Relaxed point defects in AlCdSbS (Pca21)

Each is one defect in a periodic cell, named by the atoms that it adds and removes. Nearby atoms may have rearranged, and its site needn't be the most stable one. Unless it was free, the lattice is the bulk crystal's, which may come from another functional.

One S vacancy (Al12Cd12S11Sb12, charge +2), relaxed in r2SCAN:
47
Lattice="-7.3772 0 7.0284 0 -8.3514 7.0284 7.3772 8.3514 7.0284" pbc="T T T"
Sb 0.738 1.087 2.467
Al -0.468 -1.123 3.375
Sb -0.781 -0.942 6.025
Sb -4.435 1.036 6.019
Sb 2.971 1.022 6.053
S -0.595 -5.233 6.309
S -0.564 3.151 6.364
S 3.184 5.167 6.446
Cd 0.734 -3.093 6.602
Al -3.273 -1.182 6.86
Al 0.491 1.195 6.906
Cd 4.421 2.997 7.317
Sb -3.087 -1.02 9.499
Sb 4.408 -1.005 9.517
Sb 0.82 1.084 9.512
Sb 4.405 7.329 9.584
S -3.187 -5.218 9.834
S 0.543 5.214 9.822
S -6.834 -3.121 9.898
S -3.055 3.097 9.889
S 4.225 3.137 9.892
Al -4.204 -7.182 10.413
Al -4.19 1.205 10.465
Al 3.266 1.171 10.506
Al -0.76 -0.64 10.551
Cd -4.364 -3.097 10.744
Cd 6.672 3.056 10.729
Cd -0.594 3.082 10.813
Cd 2.992 5.289 10.766
Cd -0.943 -5.687 10.925
Cd 3.541 -3.081 11.001
Sb -0.732 -1.041 13.102
Sb 2.957 0.985 13.102
Sb -0.732 7.294 13.057
S -4.15 -3.208 13.337
S -0.539 3.145 13.395
S 3.119 5.191 13.369
Al -6.926 -7.192 13.887
Al -3.245 -1.198 13.92
Al 4.183 -1.178 13.998
Al 0.478 1.178 13.954
Cd -2.991 -5.373 14.335
Cd 0.716 -3.082 14.27
Cd 4.34 3.056 14.255
Cd 0.684 5.293 14.315
Sb 0.703 1.027 16.573
Al -0.467 -1.168 17.445

One S vacancy (Al12Cd12S11Sb12, charge -3, atomic moments summing to 0.4 μB), relaxed in r2SCAN:
47
Lattice="-7.3772 0 7.0284 0 -8.3514 7.0284 7.3772 8.3514 7.0284" pbc="T T T"
Sb 0.615 1.299 2.587
Al -0.484 -1.009 3.389
Sb -0.725 -1.062 5.994
Sb 2.968 0.975 6.005
S -0.589 -5.131 6.321
S -0.482 3.14 6.429
S 3.264 5.216 6.519
Al -3.225 -1.134 6.859
Al 0.459 1.123 6.916
Al 0.451 -7.063 6.965
Cd 4.39 3 7.226
Cd 0.548 -2.957 7.855
Sb -3.047 -1.022 9.493
Sb 4.334 -1.208 9.582
Sb 0.691 0.716 9.554
Sb 4.38 7.419 9.591
S -3.209 -5.184 9.817
S -6.934 -3.065 9.823
S -2.995 3.069 9.802
S 4.177 3.049 9.858
S 0.544 5.175 9.895
Al -0.496 -1.744 10.168
Al -4.227 -7.079 10.424
Al 3.18 1.044 10.406
Al -4.19 1.198 10.354
Cd -4.41 -3.072 10.728
Cd -0.583 2.878 10.705
Cd 3.029 5.283 10.701
Cd 2.755 -3.285 10.78
Cd 6.675 3.07 10.776
Cd 0.287 -4.411 10.885
Sb -0.744 -1.092 12.93
Sb -4.455 -7.27 13.053
Sb 2.949 1.011 13.059
S -4.301 -3.138 13.331
S 3.127 5.223 13.316
S -0.517 3.122 13.35
Al -3.199 -1.247 13.931
Al 0.427 1.09 13.898
Al 4.199 -1.147 14.003
Cd -2.961 -5.234 14.199
Cd 0.731 -3.028 14.276
Cd 4.355 3.062 14.299
Cd 0.679 5.316 14.263
Sb 0.652 0.995 16.551
Al -0.536 -1.212 17.465
Sb -0.704 -0.956 20.113

One Sb vacancy (Al12Cd12S12Sb11, charge +3), loosely relaxed in r2SCAN:
47
Lattice="-7.3772 0 7.0284 0 -8.3514 7.0284 7.3772 8.3514 7.0284" pbc="T T T"
Al -0.784 -1.604 3.541
Sb -0.729 -1.049 6.059
Sb 2.948 1.013 6.069
Sb -4.356 1.052 6.103
S -0.562 -5.195 6.341
S -0.571 3.174 6.395
S 3.127 5.186 6.363
Al -3.244 -1.211 6.893
Al 0.447 1.184 6.857
Cd 0.725 -3.081 7.243
Cd 4.383 3.069 7.261
Sb -2.976 -1.095 9.527
Sb 0.723 1.019 9.483
Sb 4.38 7.397 9.486
Sb 4.422 -1.016 9.553
S -3.157 -5.181 9.826
S -6.84 -3.213 9.82
S 0.594 -3.169 9.846
S -3.091 3.171 9.909
S 4.223 3.15 9.851
S 0.593 5.2 9.859
Al -0.43 -1.168 10.41
Al 3.205 1.179 10.406
Al -4.127 -7.14 10.492
Al -3.618 1.159 10.66
Cd 6.638 2.993 10.717
Cd -4.43 -3.053 10.819
Cd 3.047 -3.01 10.833
Cd -0.568 3.079 10.781
Cd 3.024 5.298 10.75
Cd -1.024 -4.672 11.029
Sb -0.738 -1.035 13.044
Sb 2.918 1.022 13.035
Sb -0.779 7.231 13.077
Al -6.955 -7.19 13.193
S 3.151 5.185 13.349
S -4.231 -3.166 13.385
S -0.561 3.132 13.381
Al 4.091 -1.17 13.889
Al 0.454 1.165 13.949
Al -3.208 -1.2 13.958
Cd 4.354 3.013 14.227
Cd 0.72 5.235 14.226
Cd 0.708 -3.005 14.317
Cd -3.003 -5.247 14.365
Sb 0.775 0.988 16.607
Al -0.467 -1.211 17.455

One Sb vacancy (Al12Cd12S12Sb11, charge -3), loosely relaxed in r2SCAN:
47
Lattice="-7.3772 0 7.0284 0 -8.3514 7.0284 7.3772 8.3514 7.0284" pbc="T T T"
Al 0.343 0.746 2.569
Sb -0.692 -1.005 5.816
Sb -4.534 0.929 6.068
Sb 2.905 0.976 6.087
S -0.56 -5.257 6.331
S 3.121 5.196 6.39
S -0.625 3.095 6.517
Al -3.096 -1.173 6.916
Al 0.394 1.07 6.99
Al 0.329 -7.293 7.056
Cd 4.365 3.007 7.24
Cd 0.571 -2.966 7.263
Sb 4.813 7.53 9.548
Sb -2.959 -1.08 9.572
Sb 4.367 -1.094 9.573
Sb 0.701 0.974 9.623
S -6.85 -3.094 9.834
S -3.257 -5.242 9.884
S 0.501 -3.239 9.889
S -3.34 2.95 9.924
S 4.255 3.11 9.857
S 0.631 5.161 9.902
Al -4.181 -7.251 10.424
Al -4.519 0.928 10.428
Al -0.486 -1.262 10.457
Al 3.215 1.166 10.453
Cd -4.485 -3.108 10.7
Cd -0.792 3.006 10.748
Cd 6.826 3.153 10.729
Cd 3.285 5.466 10.694
Cd 2.951 -3.161 10.76
Cd -0.699 -5.608 10.867
Sb -0.754 7.215 13.003
Sb -0.75 -1.08 13.099
Sb 2.976 1.017 13.083
S 3.199 5.221 13.328
S -4.272 -3.187 13.378
S -0.552 3.108 13.367
Al 0.467 1.133 13.938
Al -3.265 -1.233 13.957
Al 4.173 -1.182 14.021
Cd -3.129 -5.387 14.314
Cd 0.653 -3.127 14.336
Cd 4.388 3.074 14.313
Cd 0.739 5.291 14.362
Sb 0.688 0.966 16.576
Al -0.483 -1.249 17.43

One Sb vacancy (Al12Cd12S12Sb11, charge +1), relaxed in r2SCAN:
47
Lattice="-7.3772 0 7.0284 0 -8.3514 7.0284 7.3772 8.3514 7.0284" pbc="T T T"
Cd 0.15 1.805 3.446
Al -0.587 -1.144 3.491
Sb -0.733 -1.001 6.105
Sb 2.913 1.027 6.11
Sb -4.394 1.092 6.084
S -0.511 3.106 6.23
S 3.102 5.247 6.328
S -0.586 -5.132 6.354
Al -3.264 -1.162 6.916
Al 0.42 1.224 7.014
Cd 4.34 3.125 7.232
Cd 0.748 -3.006 7.337
Cd -3.049 -5.283 7.366
Sb 4.362 7.408 9.547
Sb -3.048 -0.994 9.551
Sb 4.382 -0.984 9.564
Sb 0.668 0.991 9.62
S -3.21 3.167 9.849
S 4.198 3.185 9.846
S -2.975 -5.242 9.912
S 0.496 -3.264 9.86
S -6.833 -3.002 9.876
S 0.531 5.224 9.868
Al -4.161 -7.069 10.439
Al -0.49 -1.282 10.437
Al 3.185 1.219 10.445
Al -4.072 1.219 10.562
Cd 2.902 -2.993 10.737
Cd 6.655 3.178 10.724
Cd -4.273 -3.153 10.752
Cd -0.708 3.085 10.779
Cd 2.986 5.315 10.771
Sb -0.729 -1.033 13.074
Sb 2.928 1.099 13.081
Sb -0.8 7.306 13.087
Al -6.969 -7.122 13.384
S -4.229 -3.143 13.37
S -0.584 3.191 13.395
S 3.124 5.221 13.376
Al -3.206 -1.188 13.948
Al 4.063 -1.127 13.936
Al 0.429 1.203 13.94
Cd -2.888 -5.227 14.241
Cd 0.629 -3.134 14.26
Cd 0.692 5.316 14.297
Sb 0.709 1.09 16.597
Al -0.49 -1.147 17.447

One Sb vacancy (Al12Cd12S12Sb11, charge -1), relaxed in r2SCAN:
47
Lattice="-7.3772 0 7.0284 0 -8.3514 7.0284 7.3772 8.3514 7.0284" pbc="T T T"
Al -0.289 -0.352 3.142
Sb -0.632 -1.006 5.865
Sb 2.873 0.997 5.937
Sb -4.458 0.956 6.072
S 3.122 5.233 6.328
S -0.541 3.138 6.457
S -0.425 -5.395 6.596
Al -3.113 -1.202 6.802
Al 0.426 1.148 6.977
Cd 4.337 3.041 7.165
Cd -2.942 -5.306 7.334
Cd 0.653 -3.059 7.266
Sb -2.923 -1.08 9.462
Sb 4.382 -1.031 9.541
Sb 4.476 7.473 9.542
Sb 0.738 0.978 9.594
S -3.286 3.06 9.817
S 4.296 3.144 9.82
S -3.238 -5.191 9.907
S 0.472 -3.294 9.86
S -6.917 -2.809 9.865
S 0.581 5.255 9.902
Al -4.266 1.041 10.276
Al -4.273 -7.129 10.428
Al -0.436 -1.277 10.433
Al 3.244 1.211 10.444
Cd 2.901 -3.073 10.707
Cd -4.469 -3.039 10.682
Cd -0.731 3.052 10.697
Cd 3.128 5.333 10.717
Cd -0.694 -6.03 10.804
Cd 6.807 3.259 10.897
Sb -0.72 -1.04 13.067
Sb 2.973 1.067 13.079
Sb -0.72 7.309 13.1
S -4.238 -3.152 13.331
S -0.57 3.155 13.324
S 3.198 5.178 13.328
Al -3.233 -1.19 13.892
Al 0.454 1.194 13.914
Al 4.151 -1.157 13.951
Cd -3.012 -5.322 14.21
Cd 0.67 -3.079 14.321
Cd 0.715 5.278 14.328
Al -6.793 -7.43 14.382
Sb 0.623 1.126 16.579
Al -0.483 -1.123 17.473

One Sb vacancy (Al12Cd12S12Sb11, charge +2, atomic moments summing to 0.3 μB), relaxed in r2SCAN:
47
Lattice="-7.3772 0 7.0284 0 -8.3514 7.0284 7.3772 8.3514 7.0284" pbc="T T T"
Al -0.411 -1.173 3.369
Sb -0.723 -1.043 5.991
Sb -4.354 1.028 6.089
Sb 2.923 1.006 6.07
S -0.543 -5.212 6.374
S -0.568 3.155 6.408
S 3.131 5.198 6.376
Al -3.213 -1.232 6.875
Al 0.431 1.144 6.906
Cd 0.722 -3.042 7.222
Cd 4.37 3.053 7.25
Sb -2.98 -1.089 9.509
Sb 0.713 1.027 9.53
Sb 4.478 7.367 9.537
Sb 4.411 -1.034 9.554
S -3.133 -5.214 9.832
S -6.84 -3.166 9.842
S 0.583 -3.156 9.843
S -3.191 3.099 9.904
S 4.235 3.129 9.851
S 0.579 5.185 9.882
Al -0.457 -1.162 10.423
Al 3.208 1.169 10.42
Al -4.123 -7.185 10.459
Al -3.983 1.095 10.549
Cd 6.665 3.049 10.74
Cd 3.052 5.298 10.727
Cd -4.422 -3.071 10.763
Cd 3.048 -3.043 10.826
Cd -0.667 3.057 10.787
Cd -0.97 -4.756 11.01
Sb -0.739 -1.041 13.056
Sb 2.924 1.016 13.052
Sb -0.773 7.227 13.073
S 3.146 5.176 13.335
Al -6.937 -7.217 13.366
S -4.225 -3.168 13.358
S -0.568 3.137 13.385
Al -3.217 -1.2 13.948
Al 4.106 -1.164 13.95
Al 0.448 1.167 13.952
Cd 4.358 3.023 14.233
Cd 0.702 -3.021 14.333
Cd 0.725 5.241 14.274
Cd -3.019 -5.254 14.358
Sb 0.762 1.006 16.601
Al -0.463 -1.202 17.447

One Sb vacancy (Al12Cd12S12Sb11, charge -2, atomic moments summing to 0.4 μB), relaxed in r2SCAN:
47
Lattice="-7.3772 0 7.0284 0 -8.3514 7.0284 7.3772 8.3514 7.0284" pbc="T T T"
Al 0.044 0.319 2.951
Sb -0.621 -0.922 5.737
Sb 2.904 0.99 6.045
Sb -4.521 0.954 6.098
S 3.124 5.22 6.376
S -0.495 -5.334 6.476
S -0.595 3.143 6.503
Al -3.075 -1.159 6.818
Al 0.419 1.144 6.986
Cd 0.609 -2.989 7.163
Cd 4.37 3.032 7.212
Al 0.419 -7.383 7.254
Cd -2.978 -5.277 7.3
Sb -2.96 -1.062 9.488
Sb 4.377 -1.089 9.573
Sb 0.713 0.975 9.61
Sb 4.711 7.538 9.554
S 0.471 -3.234 9.814
S 4.287 3.106 9.844
S -3.253 -5.224 9.887
S -6.874 -3.065 9.86
S -3.4 2.943 9.888
S 0.628 5.18 9.918
Al -4.227 -7.196 10.441
Al -0.494 -1.255 10.435
Al -4.537 0.917 10.375
Al 3.229 1.173 10.451
Cd -4.477 -3.081 10.657
Cd 2.917 -3.148 10.734
Cd -0.805 3.002 10.721
Cd 3.263 5.401 10.694
Cd -0.657 -5.619 10.789
Cd 6.839 3.15 10.818
Sb -0.74 -1.071 13.077
Sb 2.976 1.039 13.085
Sb -0.727 7.233 13.064
S -4.244 -3.17 13.337
S -0.552 3.118 13.338
S 3.224 5.221 13.313
Al -3.248 -1.219 13.939
Al 0.462 1.146 13.923
Al 4.175 -1.164 13.994
Cd -3.082 -5.351 14.289
Cd 0.666 -3.093 14.349
Cd 0.736 5.25 14.373
Sb 0.665 0.994 16.572
Al -0.47 -1.222 17.461

One Cd vacancy (Al12Cd11S12Sb12, charge -2), loosely relaxed in r2SCAN:
47
Lattice="-7.3772 0 7.0284 0 -8.3514 7.0284 7.3772 8.3514 7.0284" pbc="T T T"
Sb 0.686 1.028 2.524
Al -0.468 -1.157 3.527
Sb 2.94 1.012 6.022
Sb -4.404 1.01 6.057
Sb -0.559 -1.303 6.155
S -0.53 -5.178 6.349
S 3.145 5.215 6.34
S -0.549 3.092 6.368
Al 0.444 -7.133 6.901
Al -3.084 -1.173 6.858
Al 0.41 1.046 6.867
Cd 4.356 3.037 7.229
Sb -2.971 -1.001 9.521
Sb 4.386 -1.039 9.541
Sb 0.716 1.012 9.529
Sb 4.426 7.346 9.572
S -3.145 -5.21 9.843
S -6.837 -3.127 9.844
S 0.534 5.215 9.847
S 0.507 -3.135 9.878
S 4.239 3.135 9.853
S -3.157 3.151 9.853
Al -0.476 -1.2 10.429
Al -4.185 1.18 10.407
Al 3.2 1.174 10.418
Al -4.163 -7.156 10.452
Cd 2.899 -3.059 10.715
Cd -0.691 3.037 10.743
Cd -0.648 -5.223 10.772
Cd -4.346 -3.036 10.789
Cd 6.715 3.079 10.845
Cd 3.011 5.301 10.758
Sb -0.729 -0.992 13.072
Sb 2.974 1.04 13.07
Sb -0.723 7.33 13.056
S -4.219 -3.122 13.329
S -0.544 3.166 13.369
S 3.154 5.223 13.362
Al -3.233 -1.211 13.914
Al 0.48 1.194 13.945
Al 4.168 -1.174 13.954
Cd -3.051 -5.211 14.219
Cd 0.66 -3.078 14.243
Cd 4.456 3.075 14.243
Cd 0.711 5.328 14.304
Sb 0.72 1.052 16.581
Al -0.492 -1.158 17.444

One Cd vacancy (Al12Cd11S12Sb12, charge -1, atomic moments summing to 0.4 μB), relaxed in r2SCAN:
47
Lattice="-7.3772 0 7.0284 0 -8.3514 7.0284 7.3772 8.3514 7.0284" pbc="T T T"
Sb 0.712 1.044 2.523
Al -0.409 -1.216 3.334
Sb -0.767 -1.009 5.978
Sb 2.968 1.006 6.026
Sb -4.4 1.024 6.055
S 3.151 5.211 6.346
S -0.529 -5.137 6.365
S -0.548 3.129 6.377
Al 0.437 -7.104 6.899
Al -3.239 -1.213 6.943
Al 0.489 1.162 6.919
Cd 4.364 3.044 7.242
Sb -2.96 -1.016 9.56
Sb 4.4 -1.049 9.55
Sb 0.734 0.994 9.552
Sb 4.429 7.322 9.573
S -6.801 -3.194 9.827
S 0.51 -3.139 9.829
S -3.127 -5.222 9.859
S 4.249 3.122 9.86
S -3.152 3.157 9.856
S 0.547 5.205 9.859
Al -4.149 -7.168 10.448
Al -0.456 -1.22 10.446
Al -4.165 1.189 10.413
Al 3.224 1.158 10.43
Cd 2.892 -3.054 10.72
Cd -0.691 3.036 10.733
Cd -0.643 -5.209 10.776
Cd -4.325 -3.063 10.813
Cd 3.013 5.271 10.753
Cd 6.703 3.028 10.865
Sb -0.738 -0.998 13.078
Sb 2.971 1.031 13.077
Sb -0.708 7.34 13.062
S -4.283 -3.111 13.351
S -0.553 3.147 13.359
S 3.14 5.173 13.364
Al -3.236 -1.228 13.932
Al 4.176 -1.18 13.943
Al 0.477 1.185 13.951
Cd -3.063 -5.181 14.237
Cd 0.678 -3.054 14.264
Cd 4.46 3.034 14.266
Cd 0.69 5.291 14.269
Sb 0.734 1.035 16.583
Al -0.479 -1.169 17.448

One Al vacancy (Al11Cd12S12Sb12, charge -3), loosely relaxed in r2SCAN:
47
Lattice="-7.3772 0 7.0284 0 -8.3514 7.0284 7.3772 8.3514 7.0284" pbc="T T T"
Sb 0.775 1.044 2.249
Al -0.38 -1.057 3.366
Sb -0.71 -0.986 6.021
Sb 2.989 1.015 6.066
S 3.112 5.173 6.343
S -0.568 -5.164 6.364
S -0.54 3.144 6.367
Al -3.237 -1.066 6.845
Al 0.487 1.178 6.92
Cd -2.916 -5.248 7.214
Cd 0.616 -3.11 7.178
Cd 4.398 3.054 7.272
Sb -2.971 -1.003 9.524
Sb 4.453 7.325 9.529
Sb 4.405 -1.038 9.564
Sb 0.731 1.036 9.567
S -6.831 -3.115 9.838
S 0.529 -3.147 9.844
S -3.128 -5.242 9.874
S -3.147 3.11 9.864
S 4.246 3.124 9.876
S 0.548 5.219 9.881
Al -0.486 -1.181 10.41
Al -4.261 1.164 10.44
Al -4.137 -7.205 10.532
Al 3.22 1.171 10.472
Cd -0.604 -5.459 10.745
Cd -4.355 -3.083 10.717
Cd 2.989 -3.097 10.737
Cd -0.702 3.069 10.778
Cd 3.056 5.323 10.787
Cd 6.757 3.078 10.901
Sb -4.704 -7.368 13.121
Sb -0.721 -1.025 13.06
Sb 2.987 1.017 13.108
S -4.217 -3.159 13.353
S -0.531 3.142 13.382
S 3.143 5.247 13.385
Al 4.249 -1.233 13.895
Al -3.213 -1.21 13.952
Al 0.494 1.169 13.964
Cd -3.057 -5.48 14.189
Cd 0.623 5.426 14.226
Cd 0.668 -3.062 14.311
Sb 0.729 1.032 16.589
Al -0.487 -1.161 17.555
Sb -0.688 -0.813 20.135

One Al vacancy (Al11Cd12S12Sb12, charge -2, atomic moments summing to 0.5 μB), loosely relaxed in r2SCAN:
47
Lattice="-7.3772 0 7.0284 0 -8.3514 7.0284 7.3772 8.3514 7.0284" pbc="T T T"
Sb 0.784 1.042 2.256
Al -0.379 -1.057 3.368
Sb -0.732 -0.968 6.018
Sb -4.697 0.884 6.079
Sb 2.978 1.02 6.076
S 3.214 5.256 6.337
S -0.559 -5.198 6.381
S -0.591 3.145 6.372
Al -3.236 -1.168 6.895
Al 0.471 1.192 6.929
Cd 0.577 -3.112 7.191
Cd -2.901 -5.277 7.26
Cd 4.392 3.076 7.252
Sb -2.971 -1.022 9.55
Sb 4.411 -1.043 9.582
Sb 0.734 1.028 9.568
Sb 4.45 7.335 9.558
S -6.846 -3.115 9.845
S 0.566 5.214 9.849
S -3.152 -5.263 9.922
S 0.526 -3.156 9.85
S -3.159 3.099 9.854
S 4.246 3.128 9.858
Al -0.478 -1.187 10.417
Al -4.223 -7.214 10.473
Al -4.254 1.151 10.455
Al 3.225 1.177 10.458
Cd -0.603 -5.453 10.749
Cd -4.373 -3.088 10.732
Cd 2.986 -3.102 10.734
Cd -0.698 3.068 10.749
Cd 3.054 5.292 10.771
Cd 6.718 3.103 10.917
Sb -0.72 -1.024 13.061
Sb 2.986 1.051 13.093
S -4.253 -3.146 13.367
S -0.537 3.163 13.354
S 3.154 5.186 13.38
Al 4.303 -1.116 13.929
Al 0.482 1.186 13.937
Al -3.21 -1.206 13.967
Cd -3.138 -5.42 14.21
Cd 0.661 5.38 14.244
Cd 0.714 -3.059 14.27
Sb 0.669 1.068 16.562
Al -0.457 -1.164 17.499
Sb -0.518 -0.788 20.106

One interstitial S atom (Al12Cd12S13Sb12, charge -2), relaxed in r2SCAN:
49
Lattice="-7.3772 0 7.0284 0 -8.3514 7.0284 7.3772 8.3514 7.0284" pbc="T T T"
Sb 0.44 0.733 2.693
Al -0.655 -1.435 3.517
Sb 2.938 1.131 5.874
Sb -4.291 0.99 5.957
Sb -0.679 -1.14 6.143
S 3.159 5.211 6.229
S -0.591 -5.192 6.307
S -0.525 3.165 6.335
Al -3.194 -1.202 6.919
Al 0.492 1.178 6.861
Al 0.736 -6.875 7.192
Cd 4.349 3.057 7.218
Cd 0.803 -3.161 7.362
S 2.057 -5.262 8.513
Sb 4.371 -1.084 9.498
Sb -3.141 -0.783 9.524
Sb 0.79 0.999 9.5
Sb 4.314 7.214 9.509
S -3.233 -5.208 9.815
S 0.534 5.17 9.81
S -6.883 -3.283 9.865
S 4.23 3.099 9.856
S 0.27 -3.024 9.984
S -2.72 3.18 10.059
Al -4.39 1.559 10.152
Al -4.167 -7.227 10.382
Al -0.653 -1.019 10.443
Al 3.242 1.114 10.42
Cd 2.916 -3.214 10.556
Cd -0.747 -5.33 10.734
Cd -4.391 -2.957 10.653
Cd 6.684 2.911 10.781
Cd 2.932 5.232 10.785
Cd -0.409 2.992 10.941
Sb -0.725 -0.939 13.077
Sb 2.993 0.98 13.062
S -4.134 -3.022 13.208
S 3.135 5.179 13.384
S -0.483 3.168 13.501
Al 4.253 -1.229 13.874
Al -3.231 -1.054 13.856
Al 0.525 1.181 13.981
Cd 0.712 -3.032 14.207
Cd -2.981 -5.222 14.33
Cd 4.382 3.026 14.259
Cd 0.661 5.395 14.3
Sb 0.723 0.922 16.579
Al -0.512 -1.248 17.48
Sb -0.623 -0.863 20.107

One interstitial S atom (Al12Cd12S13Sb12, charge -1, atomic moments summing to 0.5 μB), loosely relaxed in r2SCAN:
49
Lattice="-7.3772 0 7.0284 0 -8.3514 7.0284 7.3772 8.3514 7.0284" pbc="T T T"
Sb 0.225 0.767 2.638
Al -0.616 -1.509 3.588
Sb 2.913 1.121 5.865
Sb -4.314 1.01 5.965
Sb -0.684 -1.135 6.179
S -0.569 -5.205 6.322
S -0.541 3.18 6.338
S 3.17 5.221 6.253
Al -3.219 -1.196 6.9
Al 0.473 1.199 6.862
Cd 4.361 3.055 7.189
Cd 0.772 -3.187 7.39
S 1.971 -5.518 8.685
Sb 4.389 -1.054 9.494
Sb -3.162 -0.833 9.518
Sb 0.784 1.017 9.493
Sb 4.397 7.299 9.494
S -3.254 -5.164 9.813
S 4.249 3.118 9.826
S 0.612 5.211 9.783
S -6.855 -3.298 9.856
S 0.326 -3.023 9.971
S -2.689 3.254 10.022
Al -4.255 1.544 10.203
Al -4.16 -7.187 10.389
Al -0.639 -1.017 10.426
Al 3.246 1.143 10.409
Cd 2.955 -3.16 10.614
Cd -4.403 -2.977 10.737
Cd 3.012 5.272 10.747
Cd -0.807 -5.256 10.773
Cd 6.687 2.902 10.786
Cd -0.366 3.062 10.899
Sb 2.991 0.994 13.049
Sb -0.756 -0.951 13.06
S -4.189 -3.084 13.309
S 3.143 5.185 13.348
S -0.489 3.168 13.463
Al 4.258 -1.206 13.858
Al -3.257 -1.081 13.868
Al 0.511 1.18 13.954
Al -6.736 -7.012 14.139
Cd 0.714 -3.017 14.191
Cd 4.383 3.039 14.253
Cd 0.681 5.369 14.279
Cd -2.987 -5.257 14.374
Sb 0.741 0.941 16.558
Al -0.48 -1.231 17.433
Sb -0.627 -0.916 20.062

One interstitial Sb atom (Al12Cd12S12Sb13, charge +1), loosely relaxed in r2SCAN:
49
Lattice="-7.3772 0 7.0284 0 -8.3514 7.0284 7.3772 8.3514 7.0284" pbc="T T T"
Sb 0.71 1.301 2.475
Al -0.499 -1.131 3.486
Sb -4.358 1.05 6.034
Sb 3.046 1.031 6.035
Sb -0.6 -1.047 6.096
S -0.559 -5.269 6.155
S -0.476 3.116 6.397
S 3.285 5.189 6.545
Cd 0.932 -3.242 6.796
Al -3.15 -1.153 6.869
Al 0.582 1.16 6.936
Cd 4.511 2.989 7.287
Sb 1.372 -4.237 9.451
S -0.827 -3.065 9.549
Sb 4.407 -1.131 9.51
Sb -3.167 -0.832 9.481
Sb 0.816 0.922 9.541
Sb 4.449 7.387 9.584
S -3.343 -5.28 9.751
S -6.863 -3.06 9.828
S 0.643 5.194 9.83
S -2.834 3.13 9.88
S 4.231 3.081 9.852
Al -4.268 -7.211 10.44
Al 3.284 1.083 10.44
Al -0.704 -1.02 10.459
Al -4.139 1.357 10.455
Cd -4.349 -3.033 10.573
Cd 6.705 3.045 10.613
Cd 3.094 5.275 10.732
Cd -0.396 3.013 10.811
Cd -1.109 -5.283 10.985
Cd 3.358 -3.131 11.079
Sb -0.662 7.3 13.042
S -3.941 -3.191 13.119
Sb -0.645 -1.017 13.066
Sb 3.046 0.989 13.062
S 3.219 5.229 13.338
S -0.434 3.144 13.393
Al -6.874 -7.173 13.84
Al -3.137 -1.211 13.875
Al 0.57 1.158 13.917
Al 4.268 -1.149 14.001
Cd 4.429 3.078 14.199
Cd -2.927 -5.307 14.328
Cd 0.766 -3.058 14.256
Cd 0.774 5.303 14.26
Sb 0.687 0.942 16.532
Al -0.471 -1.242 17.429

One interstitial Sb atom (Al12Cd12S12Sb13, charge +3), relaxed in r2SCAN:
49
Lattice="-7.3772 0 7.0284 0 -8.3514 7.0284 7.3772 8.3514 7.0284" pbc="T T T"
Sb 0.716 1.062 2.521
Al -0.75 -1.266 3.347
Sb 1.831 -0.866 4.512
Sb -4.402 1.076 6.007
Sb -0.731 -1.026 6.127
Sb 3.07 1.189 6.065
S 3.112 5.194 6.308
S -0.514 -5.251 6.395
S -0.535 3.196 6.371
Al -3.376 -1.164 6.904
Al 0.476 1.253 6.953
Cd 0.706 -3.14 7.286
Cd 4.543 3.374 7.395
Sb -2.982 -1 9.523
Sb 4.221 7.279 9.491
Sb 4.404 -1.008 9.552
Sb 0.71 1.023 9.552
S -3.005 -5.349 9.787
S -3.078 3.293 9.784
S -6.911 -3.165 9.859
S 0.527 -3.158 9.854
S 4.222 3.151 9.897
S 0.524 5.221 9.857
Al -4.055 1.382 10.343
Al -4.207 -7.193 10.401
Al -0.446 -1.18 10.449
Al 3.202 1.169 10.408
Cd -4.272 -3.375 10.576
Cd -0.654 3.091 10.748
Cd 2.968 -3 10.751
Cd 6.663 3.003 10.829
Cd 2.927 5.234 10.808
Cd -0.628 -5.252 10.863
Sb 2.928 1.026 13.028
Sb -0.699 -1.022 13.053
Sb -0.758 7.281 13.051
S -4.232 -3.098 13.277
S -0.555 3.147 13.342
S 3.134 5.18 13.391
Al -6.898 -7.262 13.855
Al 4.117 -1.17 13.875
Al 0.464 1.181 13.931
Al -3.134 -1.178 13.974
Cd -2.978 -5.249 14.236
Cd 4.397 3 14.2
Cd 0.7 -3.017 14.325
Cd 0.67 5.275 14.265
Sb 0.7 1.055 16.556
Al -0.474 -1.151 17.444

One interstitial Sb atom (Al12Cd12S12Sb13, charge -1), loosely relaxed in r2SCAN:
49
Lattice="-7.3772 0 7.0284 0 -8.3514 7.0284 7.3772 8.3514 7.0284" pbc="T T T"
Sb 0.574 1.025 2.47
Al -0.489 -1.168 3.421
Sb -0.725 -1.044 6.043
Sb 2.935 1.082 6.037
S -0.592 -5.225 6.225
S -0.742 3.002 6.366
S 3.455 5.246 6.565
Al 0.418 -7.171 6.858
Al -3.227 -1.113 6.933
Al 0.441 1.15 6.932
Cd 0.819 -3.102 7.079
Cd 4.468 2.992 7.309
Sb 4.446 -0.948 9.449
Sb 0.8 1.06 9.536
Sb -0.148 -3.3 9.621
Sb -3.179 -0.698 9.555
Sb 4.399 7.422 9.639
S 0.571 5.228 9.663
S -3.49 -5.192 9.768
S -6.891 -3.144 9.84
S -2.861 3.155 9.87
S 4.215 3.162 9.893
Al -4.329 -7.157 10.446
Al -0.691 -0.892 10.443
Al 3.252 1.175 10.451
Al -4.402 1.585 10.474
Cd -4.389 -2.907 10.637
Cd 6.67 3.035 10.707
Cd 2.937 5.341 10.684
Cd -1.173 -5.645 10.835
Cd -0.428 3.141 10.787
Cd 3.616 -2.972 10.979
S 1.516 -4.229 11.163
Sb -0.677 7.315 12.986
Sb -4.467 -7.284 13.072
Sb -0.718 -0.989 13.064
Sb 3.008 1.002 13.072
S -4.151 -3.136 13.24
S 3.148 5.265 13.342
S -0.47 3.146 13.387
Cd 0.823 -3.22 13.566
Al -3.219 -1.155 13.853
Al 0.526 1.162 13.925
Al 4.302 -1.088 14.058
Cd 4.364 3.112 14.222
Cd 0.711 5.327 14.289
Cd -3.095 -5.293 14.372
Sb 0.645 0.985 16.538
Al -0.466 -1.233 17.36
